W2CoAl3 (R-3m)

W2CoAl3 was modelled from Ta2CoAl3 (R-3m; itself a constructed crystal) by replacing Ta by W.

Structure relaxed by r2SCAN in the program VASP. Also run on that structure: the hybrid HSE06 (VASP) and RPA@r2SCAN (VASP). Relaxed separately: the machine-learned potential SevenNet-l3i5.

Computing times, on virtual CPUs of a shared AMD EPYC server
Method | k-points | One run
r2SCAN (VASP) | 9×9×9 | not given
r2SCAN (GPAW) | 9×9×9 | 1.8 min on 6 CPUs
v2-sregTM (VASP) | 9×9×9 | not given
LAK (VASP) | 9×9×9 | not given
HSE06 (VASP) | 8×8×8 | not given
RPA@r2SCAN (VASP) | n/a | not given
SevenNet-l3i5 | n/a | under 1 s on 1 CPU
PBEsol+DMFT (w2dynamics) | 12×12×12 | not given
One run is the wall time to compute the 6-atom cell from scratch, at fixed geometry with those k-points, plus any analysis of its bands, orbitals and charges, which differs between methods. HSE06 (VASP) takes its exact exchange from every second k-point along each axis. The RPA's time for a cell covers about twenty starts of its program, on the primitive cell and several k-meshes, which count as one run. DMFT's k-points and times are for primitive cells, which can have fewer atoms, and one run covers its bands and all the iterations of its loop.

The properties listed below are for a state with no moment on Co. The RPA's numerical error is about 5 meV per atom in a crystal with a clear gap and 15 in one without, or at times three times that, so it doesn't resolve smaller differences. Its formation energies count from magnetic elements whose own energies can be 0.1 to 0.2 eV per atom off. HSE06 tends to make a metal's bands too wide and its moments too large, so a GGA is often nearer to measurement. The density of states is a broadened average over interpolated bands, and can be 20% or more from the value at the Fermi level itself.

data_W2CoAl3
_symmetry_space_group_name_H-M 'R-3m'
_symmetry_Int_Tables_number 166
_cell_length_a 4.981
_cell_length_b 4.981
_cell_length_c 11.335
_cell_angle_alpha 90
_cell_angle_beta 90
_cell_angle_gamma 120
loop_
_atom_site_label
_atom_site_fract_x
_atom_site_fract_y
_atom_site_fract_z
Al1 0 0.5 0.5
Co1 0 0 0
W1 0 0 0.3809

Property | Method and value
Formation energy (eV/atom) | r2SCAN gives −0.257, RPA@r2SCAN gives −0.200, SevenNet-l3i5 gives −0.216
Volume per atom (Å³) | r2SCAN gives 13.53, SevenNet-l3i5 gives 13.79
Bulk modulus (GPa) | SevenNet-l3i5 gives 247
Density of states at E_F (states/eV per atom) | r2SCAN gives 0.28, HSE06 gives 0.14

It has no band gap in r2SCAN, and the states at the Fermi level are mainly Co d and W d. It has none in HSE06 either. The force field EAM disagrees on the volume per atom, giving 15.29 Å³. Dynamical mean-field theory (PBEsol+DMFT in w2dynamics; U = 7.3 eV and J = 0.88 eV on Co d) describes the paramagnet at 600 K. Such results depend on U and J. The paramagnet is a Fermi liquid. It has a mass enhancement of 1.2 and no large unscreened d moment.

At 0 K, SevenNet-l3i5 finds no imaginary vibration in a supercell of 48 atoms.